Relaxed point defects in CaLaAlO4 (C2/m)

Each is one defect in a periodic cell, named by the atoms that it adds and removes. Nearby atoms may have rearranged, and its site needn't be the most stable one. Unless it was free, the lattice is the bulk crystal's, which may come from another functional.

One O vacancy (Al12Ca12La12O47, charge +2), loosely relaxed in r2SCAN:
83
Lattice="4.2188 -5.6072 7.1465 4.2188 5.6072 7.1465 -8.5015 -5.6072 7.1274" pbc="T T T"
O -1.069 -1.894 3.567
Al -1.069 -0.137 3.566
O 0.759 0.182 4.064
La -3.29 -1.887 4.903
O -1.562 -3.739 5.357
Ca 0.039 -1.906 5.925
O -4.033 -3.739 6.463
O 2.307 -1.873 6.5
O 2.32 1.869 6.539
Al 4.206 -5.591 7.142
Al -2.128 -3.739 7.12
Al 4.206 -1.886 7.142
O -2.11 -1.848 7.095
O 4.188 -0.022 7.184
Al 4.205 1.868 7.158
O 4.188 3.759 7.184
O -0.242 -3.738 7.739
O -6.599 -5.624 7.776
O -0.228 0.002 7.775
Ca 2.004 -3.737 8.29
Ca -4.299 -5.631 8.379
Ca -4.3 -1.845 8.38
Ca 2.042 0.035 8.352
Ca 2.041 3.703 8.354
O -2.692 -3.738 8.884
O 3.643 1.868 8.922
O 3.628 -5.466 8.965
O 3.627 -2.01 8.964
La 5.447 -3.735 9.331
La -1.008 -5.596 9.392
La -1.009 -1.88 9.394
La 5.369 0.005 9.377
La 5.368 3.729 9.375
O -5.146 -7.465 10.193
O 1.321 -5.426 10.217
O -5.108 -3.739 10.189
O 1.322 -2.053 10.215
O 1.22 1.868 10.207
Al -3.213 -7.462 10.703
O -3.212 -5.599 10.703
Al -3.213 -3.738 10.703
O -3.211 -1.878 10.703
Al 3.15 -1.734 10.712
Al -3.213 -0.015 10.703
O 3.148 0.023 10.712
Al 3.149 1.869 10.713
O -1.279 -7.461 11.216
O -1.318 -3.739 11.219
O 4.977 -2.052 11.211
O -1.28 -0.015 11.216
O 5.079 1.87 11.214
La -5.398 -9.349 11.996
La -5.416 -5.594 12.014
La -5.417 -1.881 12.012
La 0.927 0.014 12.048
La 0.849 -3.737 12.095
O -3.715 -7.453 12.499
O 2.669 -5.468 12.461
O -3.734 -3.738 12.522
O 2.669 -2.01 12.46
O -3.714 -0.026 12.499
Ca -2.116 -9.347 12.989
Ca -2.128 -5.632 13.03
Ca -2.127 -1.847 13.031
Ca 4.295 -3.739 13.134
Ca 4.259 0.035 13.072
O 0.175 -5.628 13.631
O 0.175 -1.851 13.634
O 6.525 0.001 13.65
O -4.258 -9.346 14.226
O 2.108 -0.022 14.241
Al 2.091 -5.591 14.284
O 2.053 -3.739 14.327
Al 2.091 -1.886 14.283
O -2.38 -7.458 14.919
O -2.393 -3.738 14.949
O 3.991 -1.873 14.921
Ca -0.09 -3.739 15.563
O 1.508 -5.632 16.054
O 1.508 -1.846 16.054
La 3.195 -3.74 16.561
O -0.928 -5.622 17.339
O 1.006 -3.739 17.849

One O vacancy (Al12Ca12La12O47, charge +1, atomic moments summing to 0.4 μB), loosely relaxed in r2SCAN:
83
Lattice="4.2188 -5.6072 7.1465 4.2188 5.6072 7.1465 -8.5015 -5.6072 7.1274" pbc="T T T"
O -1.068 -1.879 3.567
Al -1.068 -0.073 3.567
O 0.809 0.084 4.072
La -3.278 -1.876 4.887
O -1.559 -3.738 5.361
Ca 0.04 -1.885 5.901
O -4.038 -3.739 6.468
O 2.312 -1.874 6.496
O 2.32 1.868 6.514
Al 4.214 -5.598 7.144
Al -2.134 -3.738 7.125
O -2.124 -1.858 7.112
Al 4.214 -1.879 7.143
O 4.201 -0.012 7.167
Al 4.211 1.869 7.154
O 4.201 3.749 7.167
O -6.601 -5.618 7.783
O -0.241 -3.738 7.763
O -0.232 0.003 7.779
Ca 2.022 -3.738 8.338
Ca -4.315 -5.615 8.386
Ca -4.316 -1.86 8.387
Ca 2.043 0.014 8.375
Ca 2.043 3.723 8.377
O 3.631 -5.534 8.939
O -2.713 -3.739 8.89
O 3.63 -1.942 8.937
O 3.641 1.868 8.918
La -1.013 -5.6 9.391
La 5.38 -3.736 9.387
La -1.014 -1.877 9.393
La 5.358 0.001 9.39
La 5.358 3.736 9.389
O -5.143 -7.471 10.199
O 1.274 -5.524 10.205
O -5.131 -3.739 10.204
O 1.273 -1.954 10.204
O 1.222 1.869 10.206
Al -3.213 -7.469 10.703
O -3.213 -5.602 10.704
Al -3.214 -3.738 10.703
O -3.212 -1.875 10.704
Al 3.15 -1.796 10.712
Al -3.214 -0.009 10.703
O 3.148 0.009 10.712
Al 3.15 1.869 10.712
O -1.283 -7.469 11.212
O -1.297 -3.739 11.206
O 5.026 -1.953 11.218
O -1.284 -0.008 11.212
O 5.077 1.87 11.217
La -5.403 -9.348 12.007
La -5.411 -5.598 12.016
La 0.919 -3.739 12.04
La -5.413 -1.878 12.014
La 0.94 0.004 12.033
O -3.708 -7.463 12.503
O 2.669 -5.536 12.488
O -3.714 -3.738 12.517
O 2.668 -1.942 12.487
O -3.707 -0.016 12.503
Ca -2.113 -9.348 13.01
Ca -2.114 -5.617 13.024
Ca -2.115 -1.863 13.025
Ca 4.259 0.014 13.046
Ca 4.28 -3.74 13.081
O 0.176 -5.62 13.626
O 0.176 -1.858 13.628
O 6.531 0.002 13.645
O -4.267 -9.346 14.25
Al 2.083 -5.598 14.282
O 2.062 -3.738 14.303
Al 2.083 -1.879 14.281
O 2.095 -0.012 14.257
O -2.383 -7.465 14.927
O -2.388 -3.738 14.943
O 3.987 -1.875 14.923
Ca -0.097 -3.738 15.545
O 1.499 -5.622 16.05
O 1.499 -1.855 16.049
La 3.197 -3.74 16.55
O -0.926 -5.616 17.345
O 1.005 -3.739 17.85

One Ca vacancy (Al12Ca11La12O48, charge -2), loosely relaxed in r2SCAN:
83
Lattice="4.2188 -5.6072 7.1465 4.2188 5.6072 7.1465 -8.5015 -5.6072 7.1274" pbc="T T T"
O -1.042 -1.868 3.559
Al -1.054 0 3.562
O 0.885 0.001 4.025
La -3.268 -1.863 4.853
O -1.54 -3.726 5.37
O -1.526 -0.001 5.366
Ca 0.025 -1.896 5.903
O -4.014 -3.625 6.37
O 2.312 -1.825 6.488
O 2.311 1.824 6.492
Al 4.177 -5.607 7.15
Al -2.211 -3.746 7.131
O 4.165 -3.726 7.15
O -2.128 -1.857 7.131
Al 4.216 -1.869 7.145
Al -2.138 0 7.135
Al 4.214 1.87 7.145
O 4.162 3.726 7.149
O -6.75 -5.608 7.755
O -0.221 -3.716 7.791
O -0.224 0.001 7.791
Ca 2.037 -3.751 8.423
Ca -4.313 -1.905 8.386
Ca 2.049 -0.001 8.389
Ca 2.037 3.754 8.426
O 3.583 -5.606 8.912
O -2.702 -3.675 8.909
O 3.647 -1.856 8.911
O 3.649 1.855 8.912
La -1.123 -5.61 9.366
La 5.403 -3.77 9.366
La -1.019 -1.882 9.394
La 5.351 -0.006 9.413
La 5.398 3.777 9.364
O 1.204 -5.609 10.198
O 1.234 -1.883 10.199
O 1.236 1.881 10.196
O -5.167 -7.585 10.32
O -5.166 -3.634 10.319
Al -3.246 -7.473 10.685
Al -3.247 -3.742 10.686
O 3.174 -3.74 10.704
O -3.197 -1.857 10.72
Al 3.161 -1.87 10.715
O 3.132 0 10.716
Al 3.16 1.87 10.715
O -3.198 -5.608 10.784
O -1.284 -7.469 11.198
O -1.282 -3.747 11.196
O 5.072 -1.843 11.222
O 5.073 1.844 11.221
O -1.296 -0.001 11.256
La -5.411 -9.349 12.022
La -5.386 -5.603 11.985
La 0.953 -3.75 12.001
La -5.413 -1.871 12.017
La 0.937 0.003 12.072
O -3.677 -7.495 12.527
O -3.676 -3.719 12.528
O 2.677 -1.882 12.515
O -3.746 -0.001 12.499
Ca -2.096 -9.386 13.05
Ca -2.105 -5.606 12.985
Ca 4.245 -3.715 13.045
Ca 4.242 0 13.038
Ca -2.097 -1.831 13.055
O 0.206 -1.984 13.513
O 0.181 -5.609 13.624
O 6.505 0 13.66
O 2.128 0 14.238
O -4.243 -5.607 14.272
O 2.093 -3.751 14.277
Al 2.012 -1.862 14.278
O -2.367 -7.512 14.94
O -2.369 -3.701 14.944
O 3.997 -1.893 14.935
Ca -0.092 -3.697 15.529
O 1.502 -5.608 16.053
O 1.516 -1.933 16.055
La 3.201 -3.726 16.544
O -0.921 -5.608 17.328
Al 0.998 -5.608 17.852
O 1.019 -3.751 17.867

One La vacancy (Al12Ca12La11O48, charge -3), loosely relaxed in r2SCAN:
83
Lattice="4.2188 -5.6072 7.1465 4.2188 5.6072 7.1465 -8.5015 -5.6072 7.1274" pbc="T T T"
O -1.125 -1.879 3.552
O 0.746 0.002 4
La -3.266 -1.857 4.892
O -1.55 -3.742 5.376
O -1.561 0 5.372
Ca 0.121 -1.786 5.816
O -4.043 -3.723 6.478
O 2.264 -2.049 6.654
O 2.264 2.047 6.654
Al -2.119 -3.736 7.139
O -2.115 -1.868 7.139
Al 4.136 -1.838 7.094
Al -2.125 0.001 7.135
Al 4.136 1.837 7.094
O 4.189 0 7.191
O -6.583 -5.606 7.83
O -0.24 -3.779 7.806
O -0.218 0.001 7.756
Ca 2.06 0.001 8.292
Ca -4.325 -5.607 8.449
Ca 2.058 -3.71 8.373
Ca -4.335 -1.875 8.403
Ca 2.059 3.711 8.374
O 3.557 -5.607 8.872
O -2.699 -3.725 8.897
O 3.673 -1.869 8.936
O 3.672 1.869 8.935
La -1.029 -5.605 9.423
La -1.023 -1.884 9.413
La 5.36 0.001 9.358
La 5.375 -3.777 9.454
La 5.375 3.779 9.45
O -5.09 -7.663 10.025
O -5.091 -3.551 10.023
O 1.202 -5.608 10.246
O 1.224 -1.834 10.211
O 1.224 1.836 10.209
O -3.185 -5.607 10.637
Al -3.311 -7.446 10.699
Al 3.133 -5.606 10.692
Al -3.312 -3.768 10.698
O 3.092 -3.727 10.698
O -3.163 -1.857 10.713
Al 3.158 -1.868 10.716
Al -3.205 0 10.715
O 3.193 0 10.744
Al 3.157 1.869 10.716
O -1.266 -7.478 11.222
O -1.267 -3.734 11.223
O -1.256 0.001 11.203
O 5.069 -1.922 11.258
O 5.069 1.925 11.257
La -5.409 -9.288 12.021
La 0.951 -3.749 12.04
La -5.408 -1.926 12.018
La 0.96 0.001 12.021
O -3.694 -7.539 12.501
O -3.696 -3.676 12.5
O 2.669 -1.864 12.523
O -3.669 0.001 12.517
Ca -2.126 -9.288 13.033
Ca -2.283 -5.607 12.971
Ca 4.34 -3.822 12.96
Ca -2.128 -1.927 13.035
Ca 4.267 0 13.045
O 0.188 -5.608 13.617
O 0.176 -1.883 13.624
O 6.542 0 13.589
O -4.238 -9.355 14.295
O 2.105 -3.738 14.285
O -4.24 -1.86 14.293
Al 2.101 -1.871 14.286
O 2.058 0 14.28
Al 8.433 0 14.286
O -2.361 -7.435 14.902
O -2.359 -3.78 14.902
O 3.98 -1.828 14.953
Ca -0.115 -3.73 15.548
O 1.515 -5.607 16.045
O 1.521 -1.881 16.044
La 3.194 -3.723 16.561
O -0.895 -5.607 17.341
O 1.053 -3.75 17.859

One Al vacancy (Al11Ca12La12O48, charge -3), loosely relaxed in r2SCAN:
83
Lattice="4.2188 -5.6072 7.1465 4.2188 5.6072 7.1465 -8.5015 -5.6072 7.1274" pbc="T T T"
O -1.092 -1.88 3.607
Al -1.079 -0.001 3.613
O 0.843 -0.001 4.144
La -3.284 -1.886 4.881
O -1.563 -3.736 5.381
O -1.564 -0.001 5.391
Ca 0.058 -1.888 5.843
O -4.043 -3.722 6.475
O 2.3 -1.823 6.464
O 2.299 1.819 6.467
Al -2.143 -3.731 7.136
O 4.218 -3.622 7.146
O -2.142 -1.866 7.136
Al -2.142 -0.001 7.136
O 4.218 0 7.145
Al 4.216 1.832 7.144
O 4.218 3.621 7.146
O -0.242 -3.723 7.799
O -0.234 0 7.801
O -6.327 -5.605 7.872
Ca 2.153 -3.922 8.262
Ca 2.153 3.927 8.261
Ca -4.343 -1.885 8.43
Ca 2.046 -0.002 8.386
Ca -4.231 -5.608 8.458
O -2.72 -3.736 8.891
O 3.602 -1.837 8.918
O 3.602 1.835 8.918
O 3.625 -5.606 9.034
La 5.309 -3.827 9.292
La 5.309 3.832 9.288
La -1 -5.61 9.388
La -1.001 -1.88 9.391
La 5.352 -0.005 9.439
O -5.125 -7.472 10.195
O 1.199 -5.609 10.241
O -5.125 -3.743 10.193
O 1.198 -1.841 10.262
O 1.198 1.84 10.262
Al -3.214 -7.485 10.709
O -3.187 -5.608 10.686
Al -3.216 -3.73 10.709
O -3.19 -1.88 10.665
Al 3.15 -1.878 10.709
O 3.121 0 10.732
Al 3.149 1.877 10.709
O 3.125 -3.728 10.754
O -1.263 -7.447 11.155
O -1.263 -3.766 11.155
O 5.059 -1.863 11.227
O -1.265 -0.001 11.179
O 5.06 1.865 11.223
La -5.415 -5.605 11.977
La 0.936 -3.725 12.028
La 0.931 0.002 12.028
La -5.372 -9.441 12.129
La -5.374 -1.778 12.126
O -3.691 -0.002 12.384
O -3.669 -7.443 12.5
O -3.667 -3.771 12.501
O 2.654 -1.872 12.527
Ca -2.112 -5.607 13.032
Ca 4.278 -3.723 12.988
Ca 4.165 -0.001 12.96
Ca -2.218 -9.538 13.159
Ca -2.218 -1.687 13.155
O 6.26 0 13.55
O 0.17 -5.609 13.614
O 0.176 -1.885 13.62
Al -4.281 -7.44 14.274
O 2.077 -3.742 14.282
Al 2.077 -1.877 14.282
O 2.076 -0.001 14.282
O 3.978 -1.888 14.944
O -2.365 -7.428 14.95
O -2.367 -3.786 14.954
Ca -0.124 -3.721 15.575
O 1.498 -5.608 16.027
O 1.499 -1.873 16.037
La 3.218 -3.729 16.539
O -0.908 -5.608 17.273
Al 1.013 -5.607 17.806
O 1.027 -3.728 17.811

One Al vacancy (Al11Ca12La12O48, charge -2, atomic moments summing to 0.9 μB), loosely relaxed in r2SCAN:
83
Lattice="4.2188 -5.6072 7.1465 4.2188 5.6072 7.1465 -8.5015 -5.6072 7.1274" pbc="T T T"
O -1.089 -1.881 3.603
Al -1.082 0 3.611
O 0.844 0 4.126
La -3.284 -1.889 4.883
O -1.563 -3.739 5.379
O -1.564 -0.001 5.387
Ca 0.049 -1.893 5.856
O -4.044 -3.724 6.48
O 2.306 -1.837 6.47
O 2.305 1.834 6.473
Al -2.143 -3.73 7.136
O 4.218 -3.632 7.144
O -2.142 -1.866 7.136
Al 4.22 -1.831 7.147
Al -2.142 -0.001 7.136
O 4.218 0 7.145
Al 4.216 1.83 7.143
O 4.219 3.631 7.146
O -6.34 -5.606 7.847
O -0.243 -3.723 7.796
O -0.235 0 7.8
Ca 2.142 -3.9 8.273
Ca 2.142 3.907 8.272
Ca -4.227 -5.608 8.446
Ca -4.334 -1.889 8.413
Ca 2.041 -0.002 8.391
O -2.72 -3.737 8.893
O 3.608 -1.84 8.92
O 3.61 1.838 8.92
O 3.638 -5.607 9.023
La 5.307 -3.817 9.307
La 5.307 3.824 9.301
La -0.998 -5.608 9.385
La -1.001 -1.881 9.388
La 5.348 -0.007 9.433
O -5.132 -7.478 10.187
O 1.217 -5.61 10.214
O -5.13 -3.742 10.186
O 1.202 -1.834 10.255
O 1.202 1.833 10.253
Al -3.207 -7.485 10.707
O -3.197 -5.608 10.685
Al -3.209 -3.731 10.707
O 3.127 -3.728 10.75
O -3.193 -1.881 10.669
Al 3.144 -1.877 10.711
O 3.132 0 10.733
Al 3.14 1.876 10.711
O -1.268 -7.44 11.163
O -1.267 -3.774 11.163
O 5.065 -1.866 11.235
O -1.283 0 11.207
O 5.067 1.869 11.229
La -5.411 -5.605 11.983
La 0.936 -3.722 12.031
La 0.929 0.002 12.032
La -5.37 -9.43 12.116
La -5.374 -1.789 12.112
O -3.704 -0.002 12.395
O -3.676 -7.446 12.498
O -3.673 -3.768 12.498
O 2.655 -1.87 12.525
Ca -2.107 -5.608 13.027
Ca 4.268 -3.718 13.005
Ca 4.162 -0.002 12.974
Ca -2.207 -9.516 13.144
Ca -2.207 -1.709 13.145
O 0.171 -5.609 13.615
O 0.176 -1.884 13.624
O 6.275 0.001 13.571
O 2.077 -3.742 14.283
Al 2.077 -1.878 14.282
O 2.076 -0.001 14.283
O -2.37 -7.443 14.944
O -2.372 -3.772 14.949
O 3.977 -1.886 14.941
Ca -0.114 -3.717 15.561
O 1.498 -5.608 16.031
O 1.499 -1.871 16.04
La 3.218 -3.727 16.537
O -0.909 -5.608 17.293
Al 1.017 -5.608 17.807
O 1.024 -3.728 17.814

One interstitial O atom (Al12Ca12La12O49, charge -2), loosely relaxed in r2SCAN:
85
Lattice="4.2188 -5.6072 7.1465 4.2188 5.6072 7.1465 -8.5015 -5.6072 7.1274" pbc="T T T"
O -1.076 -1.87 3.577
Al -1.045 0.006 3.574
O 0.85 -0.036 4.09
La -3.235 -1.872 4.875
O -1.536 -3.744 5.384
O -1.538 0.005 5.384
Ca 0.043 -1.871 5.903
O -4.016 -3.755 6.473
O 2.325 1.855 6.506
O 2.287 -1.867 6.617
Al -8.49 -5.605 7.131
Al -2.135 -3.749 7.143
O -2.123 -1.869 7.141
Al -2.133 0.01 7.144
O -6.595 -5.607 7.767
O -0.227 -3.745 7.806
O -0.226 0.008 7.805
Ca -4.37 -1.868 8.336
Ca -4.332 -5.655 8.426
Ca 2.083 -3.693 8.406
Ca 2.084 -0.046 8.411
Ca 2.077 3.738 8.381
O 3.619 -5.632 8.913
O -2.712 -3.758 8.902
O 3.619 1.892 8.913
O 3.788 -1.87 8.963
La -0.988 -5.603 9.39
La 5.445 -3.721 9.423
La -1.029 -1.87 9.406
La 5.446 -0.018 9.419
La 5.358 3.739 9.396
O -5.081 -7.479 10.094
O 1.264 -1.87 10.118
O 1.228 -5.601 10.232
O -5.047 -4.166 10.205
O 1.229 1.86 10.23
Al -3.164 -7.477 10.71
Al -3.223 -3.775 10.699
O 3.151 -3.739 10.721
O -3.295 -1.87 10.653
O 3.154 -0.001 10.723
Al 3.174 1.862 10.721
O -3.035 -5.64 10.767
Al 3.177 -1.87 10.764
O -1.224 -7.475 11.248
O -1.274 -3.657 11.214
O -1.273 -0.084 11.215
O 5.07 1.903 11.234
O 4.877 -1.869 11.63
La -5.407 -9.339 12.028
La -5.406 -5.613 12.023
La 0.952 -3.742 12.023
La -5.468 -1.873 11.974
La 0.953 0.007 12.021
O -3.842 -7.476 12.427
O -3.693 -3.732 12.504
O 2.484 -1.869 12.51
O -3.692 -0.008 12.504
Ca -2.09 -9.323 13.025
Ca -2.091 -5.629 13.024
Ca -2.127 -1.872 13.007
Ca 4.266 -3.695 13.052
Ca 4.265 -0.045 13.055
O 0.204 -5.592 13.616
O 6.545 0.01 13.65
O 0.127 -1.87 13.713
O -4.27 -9.345 14.284
Al -4.221 -7.477 14.255
O -4.272 -5.609 14.283
Al -4.273 -3.742 14.277
O 2.087 -3.73 14.288
O -4.261 -1.87 14.294
Al 2.032 -1.869 14.29
O 2.086 -0.009 14.288
O -2.33 -7.475 14.483
O -2.377 -3.74 14.915
O 4.002 -1.871 14.912
Ca -0.114 -3.695 15.571
O 1.509 -5.588 16.049
O 1.551 -1.871 16.065
La 3.232 -3.743 16.541
O -1.828 -7.476 16.938
O -0.826 -5.181 17.353
Al 0.998 -5.572 17.846
O 1.183 -3.707 17.915

One interstitial O atom (Al12Ca12La12O49, charge -1, atomic moments summing to 0.9 μB), loosely relaxed in r2SCAN:
85
Lattice="4.2188 -5.6072 7.1465 4.2188 5.6072 7.1465 -8.5015 -5.6072 7.1274" pbc="T T T"
O -1.084 -1.87 3.584
Al -1.06 -0.003 3.578
O 0.85 -0.04 4.084
La -3.241 -1.875 4.872
O -1.533 -3.75 5.387
O -1.535 0.009 5.387
Ca 0.045 -1.87 5.898
O -4.017 -3.739 6.481
O 2.325 1.876 6.48
O 2.298 -1.869 6.605
Al -2.109 -3.754 7.146
O -2.094 -1.869 7.139
Al 4.194 -1.87 7.15
Al -2.109 0.015 7.147
Al 4.206 1.877 7.14
O 4.217 -3.746 7.166
O 4.216 0.007 7.166
O -6.596 -5.61 7.783
O -0.224 -3.754 7.814
O -0.223 0.017 7.813
Ca -4.242 -1.869 8.279
Ca -4.32 -5.639 8.442
Ca 2.062 -3.714 8.422
Ca 2.061 -0.024 8.426
Ca 2.067 3.738 8.37
O 3.608 -5.641 8.91
O -2.714 -3.754 8.906
O 3.607 1.901 8.91
O 3.76 -1.87 8.958
La -0.989 -5.611 9.399
La 5.393 -3.777 9.43
La -1.008 -1.867 9.414
La 5.392 0.038 9.432
La 5.35 3.738 9.401
O 1.264 -1.87 10.145
O -5.088 -7.478 10.163
O 1.228 -5.592 10.235
O 1.229 1.851 10.233
O -5.076 -4.095 10.261
O -3.307 -1.87 10.644
Al -3.152 -7.477 10.731
Al -3.219 -3.769 10.705
O 3.157 -3.742 10.72
Al 3.18 -1.87 10.749
O 3.158 0.003 10.722
Al 3.159 1.87 10.725
O -3.063 -5.634 10.766
O -1.229 -7.474 11.239
O -1.278 -3.661 11.226
O -1.279 -0.079 11.226
O 5.069 1.909 11.229
O 4.95 -1.87 11.523
La -5.443 -1.87 11.936
La -5.404 -9.339 12.029
La -5.402 -5.616 12.026
La 0.962 -3.74 12.036
La 0.96 0.002 12.034
O -3.75 -7.477 12.497
O -3.679 -3.727 12.512
O 2.549 -1.869 12.517
O -3.679 -0.012 12.512
Ca -2.091 -9.38 13.018
Ca -2.092 -5.574 13.017
Ca 4.268 -3.688 13.043
Ca -2.118 -1.87 13.026
Ca 4.27 -0.053 13.044
O 0.202 -5.609 13.625
O 6.544 -0.009 13.627
O 0.148 -1.869 13.695
O 2.088 -3.73 14.294
O -4.279 -1.87 14.268
Al 2.046 -1.87 14.297
O 2.087 -0.009 14.293
Al 8.425 -0.009 14.286
O -2.344 -7.475 14.549
O -2.378 -3.737 14.93
O 4 -1.87 14.919
Ca -0.101 -3.707 15.587
O 1.505 -5.592 16.053
O 1.535 -1.87 16.071
La 3.231 -3.738 16.55
O -1.856 -7.476 16.62
O -0.856 -5.25 17.406
Al 0.999 -5.578 17.852
O 1.156 -3.712 17.914

One interstitial Ca atom (Al12Ca13La12O48, charge +2), loosely relaxed in r2SCAN:
85
Lattice="4.2188 -5.6072 7.1465 4.2188 5.6072 7.1465 -8.5015 -5.6072 7.1274" pbc="T T T"
O -0.561 -0.033 1.754
O -1.05 -1.894 3.558
Al -1.055 -0.034 3.566
O 0.883 -0.033 4.054
La -3.246 -1.905 4.855
O -1.565 -3.756 5.348
O -1.501 -0.034 5.389
Ca 0.059 -1.918 5.86
O -4.047 -3.854 6.531
O 2.341 -1.859 6.5
O 2.34 1.791 6.502
Al -2.007 -3.799 7.115
O -2.165 -1.925 7.147
Al -2.123 -0.034 7.13
Al 4.212 1.811 7.139
O -0.177 -3.754 7.735
O -6.582 -5.645 7.79
O -0.297 -0.034 7.851
Ca -4.283 -5.641 8.366
Ca 2.077 -3.771 8.376
Ca -4.221 -2.463 8.397
Ca 2.014 -0.041 8.359
Ca 2.074 3.711 8.387
O -2.606 -3.862 8.908
O 3.665 -1.9 8.917
O 3.661 1.832 8.916
La -0.938 -5.638 9.384
La 5.353 -3.788 9.409
La -0.993 -1.896 9.395
La 5.35 3.714 9.403
La 5.154 -0.028 9.583
O -5.073 -7.462 10.135
O -5.073 -3.82 10.133
O 1.262 -5.642 10.21
O 1.236 -1.924 10.176
O 1.236 1.856 10.177
Al -3.155 -7.496 10.724
O -3.172 -5.64 10.712
Al -3.158 -3.784 10.724
O 3.167 -3.781 10.703
O -3.219 -1.92 10.655
Al 3.111 -1.934 10.71
Al -3.23 -0.034 10.671
O 3.102 -0.033 10.722
Al 3.109 1.868 10.71
O -1.293 -0.034 11.109
O -1.28 -7.517 11.236
O -1.28 -3.761 11.237
O 5.056 -1.897 11.255
O 5.058 1.832 11.255
La -5.397 -9.381 12.029
La -5.409 -5.641 12.002
La 0.974 -3.773 12.008
La -5.397 -1.901 12.019
La 0.955 -0.03 12.031
O -3.674 -7.505 12.508
O -3.678 -3.775 12.509
O 2.652 -1.918 12.494
O -3.635 -0.036 12.5
Ca -2.15 -5.636 12.747
Ca -2.101 -9.396 13.001
Ca 4.278 -3.759 13.007
Ca -2.103 -1.896 13.009
Ca 4.307 -0.032 13.024
O 0.181 -5.643 13.406
O 6.594 -0.034 13.625
O 0.175 -1.817 13.675
O 2.187 -0.033 14.243
O -4.229 -9.354 14.274
Al -4.262 -7.485 14.27
O -4.201 -5.639 14.297
O 2.058 -3.749 14.295
O -4.238 -1.928 14.272
Al 2.212 -1.874 14.261
Al -4.239 -0.034 14.269
O 4.043 -1.919 14.881
O -2.243 -7.473 14.96
O -2.227 -3.801 14.968
Ca -0.93 -5.639 15.251
Ca 0.003 -3.211 15.544
O 1.264 -5.641 15.954
O 1.616 -1.811 16.054
La 3.23 -3.78 16.545
O -0.999 -5.642 17.491
O 0.999 -3.754 17.802

One interstitial La atom (Al12Ca12La13O48, charge +3), loosely relaxed in r2SCAN:
85
Lattice="4.2188 -5.6072 7.1465 4.2188 5.6072 7.1465 -8.5015 -5.6072 7.1274" pbc="T T T"
O -0.515 0.001 1.791
O -1.014 -1.857 3.64
Al -1.044 -0.005 3.596
O 0.843 0.054 4.184
La -3.239 -1.882 4.905
O -1.381 -3.742 5.439
Ca 0.763 -3.743 6.02
Ca -0.009 -1.259 5.961
O -3.941 -3.743 6.451
O 2.161 -1.995 6.481
O 2.361 1.865 6.508
Al -8.311 -5.6 7.186
Al -2.134 -3.742 7.17
O -2.076 -1.842 7.15
O 4.228 -0.039 7.177
O 4.229 3.769 7.178
O -6.531 -5.577 7.824
O -0.182 0.09 7.781
O -0.252 -3.742 7.979
Ca -4.282 -5.629 8.44
Ca -4.282 -1.855 8.44
Ca 2.096 0.039 8.457
Ca 2.097 3.69 8.457
La 2.127 -3.743 8.564
O -2.738 -3.742 8.918
O 3.703 -1.878 8.937
O 3.622 1.864 8.927
O -2.679 -0.018 8.955
La -1.017 -5.629 9.442
La -1.018 -1.855 9.441
La 5.4 0.012 9.442
La 5.401 3.715 9.443
La 5.461 -3.74 9.497
O -5.066 -7.494 10.224
O 1.283 -5.598 10.17
O 1.282 -1.887 10.17
O -5.1 -3.743 10.276
O 1.279 1.864 10.3
Al -3.13 -7.456 10.744
Al -3.181 -3.743 10.743
O 3.171 -3.743 10.714
Al 3.174 -1.873 10.741
Al -3.13 -0.029 10.745
Al 3.175 1.865 10.728
O -3.181 -5.606 10.751
O -3.18 -1.879 10.751
O 3.205 -0.021 10.787
O 5.21 1.865 11.025
O -1.272 -3.741 11.23
O -1.243 -7.458 11.257
O 5.062 -1.93 11.331
O -1.243 -0.027 11.256
La -5.16 -9.35 11.917
La 0.979 0.006 12.05
La -5.354 -5.609 12.057
La 0.917 -3.743 12.083
La -5.353 -1.876 12.06
O -3.655 -7.486 12.55
O 2.58 -5.51 12.53
O 2.58 -1.975 12.53
O -3.66 -3.743 12.555
O -3.654 0.002 12.551
Ca -1.982 -9.348 13.048
Ca -2.068 -5.583 13.048
Ca -2.068 -1.903 13.049
Ca 4.272 -3.743 13.109
Ca 4.209 -0.619 13.108
O 6.377 0.116 13.627
O 0.163 -5.624 13.703
O 0.163 -1.861 13.702
O -4.233 -9.35 14.306
Al -4.096 -7.491 14.331
Al 1.97 -5.577 14.33
Al -4.261 -3.742 14.305
Al 1.97 -1.908 14.33
O 2.142 -0.035 14.296
O 2.012 -3.742 14.356
O 4.036 -1.969 14.927
O -2.313 -7.513 14.968
O -2.383 -3.744 14.976
Ca -0.101 -3.743 15.592
O 1.54 -1.86 16.101
La 3.255 -3.742 16.554
O -0.848 -5.599 17.371
O 1.106 -3.743 17.887
